Relaxed structures: Ni(111) on LaAlO3(11−20) (rhombohedral perovskite structure)

The metal film is strained to fit the substrate, and the learned potential PET-MAD placed it. DFT then relaxed the substrate's upper half and the film's two nearest planes, with the rest of the film rigid.

The substrate's slab alone (24 Al, 24 La and 72 O atoms), relaxed in r2SCAN+rVV10:
120
Lattice="-7.5501 -5.3435 0 7.591 -10.6871 0 0 0 28.6957" pbc="T T F"
O 0.052 -12.362 5.5
O -3.779 -9.016 5.5
O 3.785 -9.016 5.5
O 0.038 -7.019 5.5
O -3.793 -3.673 5.5
O 0.024 -1.675 5.5
O -1.864 -10.689 6.412
O 5.7 -10.689 6.412
La -1.871 -8.017 6.418
La 5.693 -8.017 6.418
O -1.878 -5.346 6.412
La -1.884 -2.674 6.418
La 1.925 -13.361 6.457
O 1.918 -10.688 6.539
La 1.911 -8.018 6.457
O -5.66 -5.345 6.539
O 1.904 -5.345 6.539
La 1.898 -2.674 6.457
Al 0.009 -10.907 6.594
Al -3.737 -10.471 6.594
Al 3.827 -10.471 6.594
Al -0.005 -5.563 6.594
Al -3.751 -5.128 6.594
Al -0.018 -0.22 6.594
O -0.016 -14.601 7.616
O 3.864 -12.12 7.615
O -0.029 -9.258 7.616
O -3.713 -6.776 7.615
O 3.851 -6.776 7.615
O -0.043 -3.914 7.616
O -0.037 -11.887 8.091
O -3.692 -9.49 8.091
O 3.872 -9.49 8.091
O -0.05 -6.543 8.091
O -3.705 -4.147 8.091
O -0.064 -1.2 8.091
O 1.925 -13.36 9.063
O 1.911 -8.016 9.063
O 1.897 -2.672 9.063
Al 0.046 -13.366 9.187
Al 3.803 -13.354 9.187
La -1.864 -10.688 9.22
La 1.918 -10.688 9.209
La 5.7 -10.688 9.22
Al -3.774 -8.01 9.187
Al 0.033 -8.022 9.187
Al 3.789 -8.01 9.187
La -5.66 -5.345 9.209
La -1.877 -5.345 9.22
La 1.904 -5.345 9.209
Al 0.019 -2.679 9.187
O -1.871 -8.016 9.293
O 5.693 -8.016 9.293
O -1.885 -2.672 9.293
O 0.143 -14.769 10.464
O 3.707 -11.948 10.464
O 0.13 -9.426 10.464
O -3.871 -6.605 10.464
O 3.693 -6.605 10.464
O 0.116 -4.082 10.464
O 0.136 -12.098 10.614
O -3.864 -9.277 10.614
O 3.7 -9.277 10.614
O 0.123 -6.754 10.614
O -3.878 -3.933 10.614
O 0.109 -1.411 10.614
O -1.864 -10.688 11.786
O 5.7 -10.688 11.786
O -1.878 -5.344 11.786
La 1.925 -13.36 11.869
Al 0.04 -10.694 11.891
Al 3.796 -10.682 11.891
La -1.871 -8.017 11.858
La 1.911 -8.017 11.869
La 5.692 -8.017 11.858
Al -7.537 -5.35 11.891
Al 0.026 -5.35 11.891
Al -3.781 -5.338 11.891
Al 3.782 -5.338 11.891
La -1.885 -2.673 11.858
La 1.898 -2.673 11.869
O 1.918 -10.687 12.015
O -5.659 -5.344 12.015
O 1.904 -5.344 12.015
O -0.03 -14.558 12.986
O 3.879 -12.162 12.986
O -0.044 -9.214 12.986
O -3.699 -6.818 12.986
O 3.865 -6.819 12.986
O -0.057 -3.871 12.986
O -0.022 -11.929 13.463
O -3.706 -9.448 13.462
O 3.858 -9.448 13.462
O -0.035 -6.585 13.463
O -3.72 -4.104 13.462
O -0.049 -1.242 13.463
Al 0.016 -13.578 14.483
O 1.925 -13.361 14.538
Al 3.833 -13.142 14.483
Al 0.002 -8.235 14.483
O 1.911 -8.018 14.538
Al -3.744 -7.799 14.483
Al 3.82 -7.799 14.483
Al -0.012 -2.891 14.483
O 1.897 -2.674 14.538
La 1.918 -10.688 14.621
La -5.66 -5.345 14.621
La 1.904 -5.345 14.621
La -1.864 -10.689 14.659
La 5.7 -10.689 14.659
O -1.871 -8.016 14.664
O 5.693 -8.016 14.664
La -1.878 -5.346 14.659
O -1.885 -2.672 14.664
O 0.057 -15.033 15.577
O 3.791 -11.688 15.577
O 0.044 -9.69 15.577
O -3.786 -6.344 15.577
O 3.777 -6.345 15.577
O 0.03 -4.346 15.577

The strained film alone (88 Ni atoms), relaxed in r2SCAN+rVV10:
88
Lattice="-7.5501 -5.3435 0 7.591 -10.6871 0 0 0 28.6957" pbc="T T F"
Ni 1.704 -14.203 17.947
Ni -0.704 -13.717 17.947
Ni 3.418 -12.26 17.947
Ni 1.01 -11.774 17.947
Ni -1.398 -11.288 17.947
Ni 5.132 -10.317 17.947
Ni 2.724 -9.831 17.947
Ni 0.316 -9.345 17.947
Ni -2.092 -8.859 17.947
Ni -4.499 -8.374 17.947
Ni 4.438 -7.888 17.947
Ni 2.03 -7.402 17.947
Ni -0.377 -6.916 17.947
Ni -2.785 -6.431 17.947
Ni -5.193 -5.945 17.947
Ni 3.744 -5.459 17.947
Ni 1.337 -4.973 17.947
Ni -1.071 -4.487 17.947
Ni -3.479 -4.002 17.947
Ni 0.643 -2.544 17.947
Ni -1.765 -2.059 17.947
Ni -0.051 -0.116 17.947
Ni 0.34 -14.729 19.892
Ni 2.054 -12.786 19.892
Ni -0.354 -12.3 19.892
Ni -2.762 -11.815 19.892
Ni 6.176 -11.329 19.892
Ni 3.768 -10.843 19.892
Ni 1.36 -10.357 19.892
Ni -1.048 -9.871 19.892
Ni -3.456 -9.386 19.892
Ni 5.482 -8.9 19.892
Ni 3.074 -8.414 19.892
Ni 0.666 -7.928 19.892
Ni -1.742 -7.443 19.892
Ni -4.149 -6.957 19.892
Ni -6.557 -6.471 19.892
Ni 2.38 -5.985 19.892
Ni -0.027 -5.499 19.892
Ni -2.435 -5.014 19.892
Ni -4.843 -4.528 19.892
Ni 1.687 -3.556 19.892
Ni -0.721 -3.071 19.892
Ni -3.129 -2.585 19.892
Ni 3.103 -13.799 21.845
Ni 0.695 -13.314 21.845
Ni -1.713 -12.828 21.845
Ni 4.817 -11.856 21.845
Ni 2.409 -11.371 21.845
Ni 0.001 -10.885 21.845
Ni -2.407 -10.399 21.845
Ni 6.531 -9.913 21.845
Ni 4.123 -9.428 21.845
Ni 1.715 -8.942 21.845
Ni -0.693 -8.456 21.845
Ni -3.101 -7.97 21.845
Ni -5.509 -7.484 21.845
Ni 3.429 -6.999 21.845
Ni 1.021 -6.513 21.845
Ni -1.387 -6.027 21.845
Ni -3.795 -5.541 21.845
Ni -6.202 -5.056 21.845
Ni 2.735 -4.57 21.845
Ni 0.327 -4.084 21.845
Ni -2.08 -3.598 21.845
Ni -0.366 -1.655 21.845
Ni 1.729 -14.285 23.846
Ni -0.679 -13.8 23.846
Ni 3.443 -12.342 23.846
Ni 1.035 -11.856 23.846
Ni -1.373 -11.371 23.846
Ni 5.157 -10.399 23.846
Ni 2.749 -9.913 23.846
Ni 0.341 -9.428 23.846
Ni -2.067 -8.942 23.846
Ni -4.475 -8.456 23.846
Ni 4.463 -7.97 23.846
Ni 2.055 -7.484 23.846
Ni -0.353 -6.999 23.846
Ni -2.761 -6.513 23.846
Ni -5.169 -6.027 23.846
Ni 3.769 -5.541 23.846
Ni 1.361 -5.056 23.846
Ni -1.047 -4.57 23.846
Ni -3.454 -4.084 23.846
Ni 0.668 -2.627 23.846
Ni -1.74 -2.141 23.846
Ni -0.026 -0.198 23.846
